Relaxed structures from a DFT study of pyridine adsorbed on bare β-Ga2O3(010)

They can include metastable forms and reference structures, such as a clean host or a free molecule. Learned potentials proposed many of the starting structures, and made any amorphous part.

A slab (C5Ga48H5NO72), relaxed in r2SCAN+rVV10 with the first 40 atoms held:
131
Lattice="11.595 0 0 -2.9132 11.8541 0 0 0 29" pbc="T T F"
O 1.456 0.069 5.014
O 7.253 0.069 5.014
O 1.499 3.641 5.036
O 7.296 3.641 5.036
O 4.134 3.983 5
O 9.931 3.983 5
O -1.263 7.878 5.001
O 4.535 7.878 5.001
O 1.372 8.219 5.035
O 7.17 8.219 5.035
O 1.415 11.791 5.014
O 7.213 11.791 5.014
Ga 1.415 1.8 5.404
Ga 7.213 1.8 5.404
Ga -0.049 4.481 5.366
Ga 5.748 4.481 5.366
Ga 2.92 7.38 5.366
Ga 8.718 7.38 5.366
Ga 1.456 10.06 5.404
Ga 7.253 10.06 5.404
Ga 4.34 0.983 6.488
Ga 10.137 0.983 6.488
Ga 3.006 4.064 6.47
Ga 8.803 4.064 6.47
Ga -0.135 7.796 6.471
Ga 5.663 7.796 6.471
Ga -1.469 10.877 6.488
Ga 4.329 10.877 6.488
O 0.099 5.854 6.574
O 5.896 5.854 6.574
O 2.772 6.006 6.574
O 8.57 6.006 6.574
O 0.068 2.008 6.723
O 5.866 2.008 6.723
O 2.818 2.07 6.684
O 8.616 2.07 6.684
O 0.053 9.79 6.684
O 5.85 9.79 6.684
O 2.803 9.852 6.723
O 8.6 9.852 6.723
O 4.291 0.013 8.093
O 7.287 0.01 8.083
O 10.087 0.002 8.083
O 1.567 3.874 8.119
O 7.351 3.878 8.133
O 4.192 4.077 8.058
O 9.981 4.064 8.057
O -1.315 7.784 8.05
O 4.483 7.786 8.056
O 1.31 7.982 8.12
O 7.117 7.982 8.135
O -1.423 11.837 8.119
Ga 1.33 1.891 8.242
Ga 7.116 1.911 8.245
Ga 0.01 4.906 8.185
Ga 5.806 4.936 8.2
Ga 2.863 6.941 8.192
Ga 8.665 6.933 8.196
Ga 1.538 9.959 8.244
Ga 7.351 9.953 8.259
Ga 3.004 4.031 9.539
Ga 8.799 4.012 9.546
Ga -0.127 7.828 9.534
Ga 5.663 7.864 9.546
Ga 4.315 1.013 9.611
Ga 10.119 1.003 9.591
O 5.889 9.805 9.642
Ga 4.348 10.849 9.588
O 0.131 1.881 9.73
O 5.936 1.863 9.743
O 2.768 2.066 9.671
O 8.565 2.052 9.675
O 0.042 5.914 9.693
O 2.85 5.938 9.709
O 8.615 5.912 9.703
O 5.836 5.954 9.713
O 0.11 9.808 9.67
O 2.724 10.006 9.738
Ga -1.439 10.856 9.677
O 8.527 10.02 9.76
O -1.39 7.882 11.018
O 1.502 3.88 11.107
O 4.262 3.939 11.066
O 7.288 3.857 11.121
O 10.051 3.912 11.088
O 1.369 7.984 11.088
O 4.416 7.969 11.092
O 7.193 8.031 11.141
O 4.225 0.089 11.234
O 10.031 0.089 11.224
O 4.443 11.78 11.214
Ga 1.317 1.896 11.309
Ga 7.091 1.862 11.334
Ga -0.023 4.963 11.303
Ga 5.782 4.966 11.305
Ga 2.891 6.926 11.305
Ga 8.681 6.899 11.297
Ga 1.523 9.979 11.314
O -1.354 11.835 11.263
Ga 7.471 10.008 11.399
Ga -0.073 7.741 12.347
Ga 10.156 1.513 12.364
Ga 8.688 4.142 12.388
Ga 2.913 4.164 12.37
Ga 5.783 7.742 12.391
Ga 4.311 10.372 12.383
Ga 4.352 1.453 12.454
O 0.046 9.556 12.674
Ga -1.411 10.679 12.732
O 5.979 1.932 12.82
O 0.175 1.985 12.792
O 2.824 2.344 12.773
O 8.61 2.309 12.789
O 2.882 5.886 12.788
O 8.661 5.868 12.787
O -0.007 6.013 12.776
O 5.799 6.01 12.782
O 5.864 9.574 12.794
O 2.68 9.941 12.793
O 8.567 9.996 12.861
H 1.178 10.974 14.024
N -0.747 11.705 14.335
C 0.585 11.711 14.569
H 0.317 0.619 14.794
C 1.37 0.673 15.023
C 4.065 0.735 15.475
H 5.138 0.734 15.611
C 1.873 1.562 15.96
C 3.239 1.61 16.176
H 1.193 2.22 16.485
H 3.661 2.317 16.879

A slab (C5Ga48H5NO72), relaxed in r2SCAN+rVV10 with the first 40 atoms held:
131
Lattice="11.595 0 0 -2.9132 11.8541 0 0 0 29" pbc="T T F"
O 1.456 0.069 5.014
O 7.253 0.069 5.014
O 1.499 3.641 5.036
O 7.296 3.641 5.036
O 4.134 3.983 5
O 9.931 3.983 5
O -1.263 7.878 5.001
O 4.535 7.878 5.001
O 1.372 8.219 5.035
O 7.17 8.219 5.035
O 1.415 11.791 5.014
O 7.213 11.791 5.014
Ga 1.415 1.8 5.404
Ga 7.213 1.8 5.404
Ga -0.049 4.481 5.366
Ga 5.748 4.481 5.366
Ga 2.92 7.38 5.366
Ga 8.718 7.38 5.366
Ga 1.456 10.06 5.404
Ga 7.253 10.06 5.404
Ga 4.34 0.983 6.488
Ga 10.137 0.983 6.488
Ga 3.006 4.064 6.47
Ga 8.803 4.064 6.47
Ga -0.135 7.796 6.471
Ga 5.663 7.796 6.471
Ga -1.469 10.877 6.488
Ga 4.329 10.877 6.488
O 0.099 5.854 6.574
O 5.896 5.854 6.574
O 2.772 6.006 6.574
O 8.57 6.006 6.574
O 0.068 2.008 6.723
O 5.866 2.008 6.723
O 2.818 2.07 6.684
O 8.616 2.07 6.684
O 0.053 9.79 6.684
O 5.85 9.79 6.684
O 2.803 9.852 6.723
O 8.6 9.852 6.723
O 4.178 4.077 8.045
O 4.297 0.015 8.115
O 10.087 0.004 8.087
O 1.552 3.876 8.123
O 7.365 3.883 8.115
O 9.988 4.075 8.061
O -1.326 7.789 8.054
O 4.481 7.802 8.053
O 1.304 7.99 8.134
O 7.108 7.987 8.125
O 4.371 11.836 8.109
O -1.414 11.852 8.084
Ga 7.134 1.897 8.236
Ga 0.009 4.926 8.199
Ga 5.803 4.91 8.19
Ga 8.65 6.931 8.195
Ga 2.864 6.952 8.185
Ga 1.557 9.968 8.242
Ga 7.338 9.956 8.241
Ga 1.326 1.905 8.252
Ga 2.993 4.027 9.536
Ga 8.8 4.016 9.55
Ga -0.149 7.825 9.532
Ga 5.663 7.837 9.542
Ga 10.116 1.011 9.6
O 8.571 2.062 9.65
Ga 4.346 10.849 9.648
Ga -1.451 10.856 9.595
Ga 4.319 1.023 9.657
O 5.927 1.897 9.698
O 2.763 2.046 9.667
O 0.026 5.928 9.725
O 2.798 5.937 9.681
O 5.862 5.938 9.687
O 8.662 5.93 9.713
O 0.103 9.789 9.681
O 5.901 9.814 9.682
O 8.524 10.008 9.736
O 0.156 1.829 9.753
O 2.738 9.97 9.76
O 4.261 4.001 10.998
O 1.526 3.856 11.095
O 7.323 3.89 11.095
O 10.065 3.88 11.098
O -1.379 7.949 11.08
O 4.399 7.898 11.056
O 7.165 7.996 11.092
O 4.267 0.028 11.23
O 9.997 0.1 11.24
O 1.419 8.012 11.178
O -1.333 11.744 11.231
O 4.396 11.852 11.231
Ga 1.379 1.854 11.349
Ga 6.991 1.938 11.31
Ga 0.005 4.908 11.314
Ga 5.789 4.969 11.299
Ga 2.902 6.846 11.305
Ga 8.679 6.917 11.307
Ga 1.507 9.984 11.264
Ga 7.338 9.997 11.316
Ga 10.169 1.555 12.367
Ga 2.977 4.068 12.363
Ga 8.7 4.143 12.401
Ga -0.026 7.683 12.378
Ga 5.745 7.743 12.355
Ga -1.508 10.333 12.382
Ga 4.345 1.157 12.744
O 5.843 2.117 12.702
O 2.852 2.253 12.696
O 5.851 9.575 12.704
Ga 4.488 10.736 12.659
O 0.204 1.945 12.79
O 8.611 2.323 12.837
O 2.884 5.805 12.783
O 8.693 5.876 12.784
O 0.003 5.963 12.786
O 5.821 6.018 12.777
O 0.054 9.523 12.783
O 8.474 9.871 12.786
O 2.707 10.047 12.876
C 2.493 10.666 14.164
H 0.393 11.213 14.269
N 3.792 11.371 14.339
C 1.377 11.669 14.315
H 2.415 9.855 14.902
C 6.822 0.516 15.163
H 7.782 1.021 15.189
C 4.487 0.685 15.447
H 3.617 1.2 15.842
C 5.729 0.996 15.923
H 5.886 1.75 16.679
